Relaxed structures from a DFT study of the Si-terminated fluorite CoSi2(111) / 4 atomic planes of bcc Ta(110) / Si-terminated fluorite CoSi2(111) junction

They can include metastable forms and reference structures, such as a clean host or a free molecule. Learned potentials proposed many of the starting structures, and made any amorphous part.

One of the parted halves (20 Co, 40 Si and 32 Ta atoms), relaxed in r2SCAN with the first 30 atoms held:
92
Lattice="6.5433 0 0 -3.2717 9.3802 0 0 0 47" pbc="T T F"
Si 0.755 0.942 6.5
Si 4.027 2.818 6.5
Si 0.755 4.694 6.5
Si 4.027 6.57 6.5
Si 0.755 8.446 6.5
Co 5.123 0.942 7.264
Co 1.851 2.818 7.264
Co -1.421 4.694 7.264
Co 1.851 6.57 7.264
Co -1.421 8.446 7.264
Si 2.947 0.942 8.027
Si -0.325 2.818 8.027
Si 2.947 4.694 8.027
Si -0.325 6.57 8.027
Si 2.947 8.446 8.027
Si 5.125 0.942 9.565
Si 1.853 2.818 9.565
Si -1.419 4.694 9.565
Si 1.853 6.57 9.565
Si -1.419 8.446 9.565
Co 2.949 0.942 10.329
Co -0.323 2.818 10.329
Co 2.949 4.694 10.329
Co -0.323 6.57 10.329
Co 2.949 8.446 10.329
Si 0.773 0.942 11.093
Si 4.044 2.818 11.093
Si 0.773 4.694 11.093
Si 4.044 6.57 11.093
Si 0.773 8.446 11.093
Si 2.957 0.967 12.628
Si -0.33 2.849 12.63
Si 2.94 4.671 12.629
Si -0.315 6.554 12.628
Si 2.95 8.45 12.606
Co 0.742 0.972 13.39
Co 4.056 2.826 13.441
Co 0.784 4.697 13.441
Co 4.014 6.548 13.389
Co 0.808 8.451 13.399
Si -1.399 8.451 13.944
Si 5.127 0.952 14.204
Si 1.872 2.816 14.187
Si -1.399 4.706 14.188
Si 1.855 6.57 14.204
Si 0.684 1 15.649
Si 3.956 6.526 15.649
Si 4.066 2.814 15.709
Si 0.795 4.711 15.709
Si 0.815 8.453 15.658
Co -1.505 8.454 16.124
Co 1.905 2.758 16.562
Co -1.366 4.77 16.562
Co 5.098 0.97 16.697
Co 1.826 6.556 16.698
Si 2.841 0.721 16.999
Si -0.431 6.806 16.999
Si -0.261 2.922 17.125
Si 3.011 4.606 17.126
Si 3.118 8.454 17.168
Ta -0.006 1.339 19.128
Ta 3.263 6.193 19.128
Ta -1.523 8.456 19.075
Ta 1.533 8.458 19.125
Ta 1.592 3.741 19.157
Ta 4.865 3.794 19.155
Ta 3.277 1.498 19.288
Ta 0.003 6.036 19.291
Ta 1.599 1.424 21.521
Ta 4.909 1.414 21.533
Ta -0.026 3.773 21.528
Ta 3.244 3.763 21.527
Ta -1.673 6.111 21.521
Ta 1.637 6.122 21.534
Ta -0.018 8.458 21.514
Ta 3.254 8.458 21.481
Ta -0.022 1.42 23.847
Ta 3.248 1.417 23.85
Ta 3.25 6.115 23.848
Ta -1.66 8.458 23.836
Ta 1.614 8.459 23.839
Ta 1.611 3.769 23.853
Ta 4.882 3.768 23.851
Ta -0.024 6.118 23.851
Ta 1.613 1.42 26.098
Ta 4.877 1.417 26.097
Ta -0.025 3.769 26.096
Ta 3.246 3.773 26.097
Ta -1.659 6.114 26.098
Ta 1.606 6.115 26.098
Ta -0.025 8.46 26.091
Ta 3.245 8.46 26.089

One of the parted halves (20 Co and 40 Si atoms), relaxed in r2SCAN with the first 30 atoms held:
60
Lattice="6.5433 0 0 -3.2717 9.3802 0 0 0 47" pbc="T T F"
Si 4.093 0.019 34.271
Si 0.821 1.895 34.271
Si 4.093 3.771 34.271
Si 0.821 5.647 34.271
Si -2.451 7.523 34.271
Co 1.917 0.019 35.034
Co 5.188 1.895 35.034
Co 1.917 3.771 35.034
Co -1.355 5.647 35.034
Co 1.917 7.523 35.034
Si 6.284 0.019 35.798
Si 3.013 1.895 35.798
Si -0.259 3.771 35.798
Si 3.013 5.647 35.798
Si -0.259 7.523 35.798
Si 1.919 0.019 37.336
Si 5.19 1.895 37.336
Si 1.919 3.771 37.336
Si -1.353 5.647 37.336
Si 1.919 7.523 37.336
Co 6.286 0.019 38.1
Co 3.015 1.895 38.1
Co -0.257 3.771 38.1
Co 3.015 5.647 38.1
Co -0.257 7.523 38.1
Si 4.11 0.019 38.863
Si 0.839 1.895 38.863
Si 4.11 3.771 38.863
Si 0.839 5.647 38.863
Si -2.433 7.523 38.863
Si 1.904 0.011 28.279
Si 5.175 1.886 28.279
Si 1.903 3.763 28.278
Si -1.367 5.639 28.279
Si 1.904 7.515 28.28
Co 6.27 0.012 28.927
Co 2.998 1.889 28.926
Co -0.274 3.764 28.926
Co 2.998 5.64 28.927
Co -0.274 7.516 28.928
Si 4.092 0.013 29.676
Si 0.82 1.889 29.676
Si 4.092 3.765 29.676
Si 0.82 5.64 29.676
Si -2.452 7.517 29.676
Si 6.265 0.012 31.212
Si 2.994 1.889 31.211
Si -0.278 3.764 31.212
Si 2.993 5.64 31.212
Si -0.279 7.516 31.213
Co 4.088 0.012 31.978
Co 0.818 1.888 31.978
Co 4.089 3.764 31.978
Co 0.817 5.64 31.978
Co -2.456 7.516 31.978
Si 1.913 0.012 32.718
Si 5.186 1.889 32.718
Si 1.914 3.765 32.718
Si -1.358 5.641 32.718
Si 1.912 7.517 32.718
